Ti6AsPO (Cm)

Ti6AsPO was derived from Ti6As2O (C2/m; itself a constructed crystal) by replacing 50% of the As by P in an ordered pattern.

Method
Structure relaxed by r2SCAN in our DFT code. Also run on that structure: the hybrid HSE06 (our DFT code). Relaxed separately: PBEsol (our DFT code).

Computing times, on virtual CPUs of a shared AMD EPYC server
Method | k-points | One run
r2SCAN (our DFT code) | 11×11×4 | 2 min on 1 CPU
r2SCAN (VASP) | 11×11×4 | not given
PBEsol (our DFT code) | 11×11×4 | 92 s on 1 CPU
mBEEF (VASP) | 11×11×4 | not given
r2SCAN (our DFT code, second run) | 11×11×4 | 82 s on 1 CPU
HSE06 (our DFT code) | 10×10×4 | 74 s on 8 CPUs
PBEsol+DMFT (w2dynamics) | 12×12×4 | not given
One run is the wall time to compute the 9-atom cell from scratch, at fixed geometry with those k-points, plus any analysis of its bands, orbitals and charges, which differs between methods. DMFT's k-points and times are for primitive cells, which can have fewer atoms, and one run covers its bands and all the iterations of its loop.

The formation energy's elemental references include orthorhombic P. HSE06 tends to make a metal's bands too wide and its moments too large, so a GGA is often nearer to measurement. The density of states is a broadened average over interpolated bands, and can be 20% or more from the value at the Fermi level itself.

Structure
data_Ti6AsPO
_symmetry_space_group_name_H-M 'Cm'
_symmetry_Int_Tables_number 8
_cell_length_a 9.899
_cell_length_b 3.313
_cell_length_c 7.781
_cell_angle_alpha 90
_cell_angle_beta 91.17
_cell_angle_gamma 90
loop_
_atom_site_label
_atom_site_fract_x
_atom_site_fract_y
_atom_site_fract_z
O1 0.9986 0 0.9997
Ti1 0.9512 0 0.2614
Ti2 0.057 0 0.7426
Ti3 0.6374 0 0.4516
Ti4 0.3613 0 0.5601
Ti5 0.6324 0 0.0378
Ti6 0.3628 0 0.9485
P1 0.7515 0 0.7484
As1 0.2477 0 0.25

Stability
At 0 K, PBEsol finds no imaginary vibration at the zone centre.

Properties
Property | Method and value
Formation energy (eV/atom) | r2SCAN gives −1.345, PBEsol gives −1.326
Volume per atom (Å³) | r2SCAN gives 14.17, PBEsol gives 13.83
Bulk modulus (GPa) | PBEsol gives 167
Density of states within 0.4 eV of E_F (states/eV per atom) | r2SCAN gives 0.64, HSE06 gives 0.46, PBEsol gives 0.68
Shear modulus (GPa) | PBEsol gives 90
Debye temperature from elasticity (K) | PBEsol gives 560

It has no band gap in r2SCAN, and the states at the Fermi level are mainly Ti d. It has none in HSE06 either. Dynamical mean-field theory (PBEsol+DMFT in w2dynamics; U = 4.6 eV and J = 0.57 eV on Ti d; a static U of 2 eV on As p and 8 eV on O p and 2 eV on P p) describes the paramagnet at 600 K. Such results depend on U and J, and some true Mott insulators stay metals. The paramagnet is a Fermi liquid. It has a mass enhancement of 1.3 and no large unscreened d moment.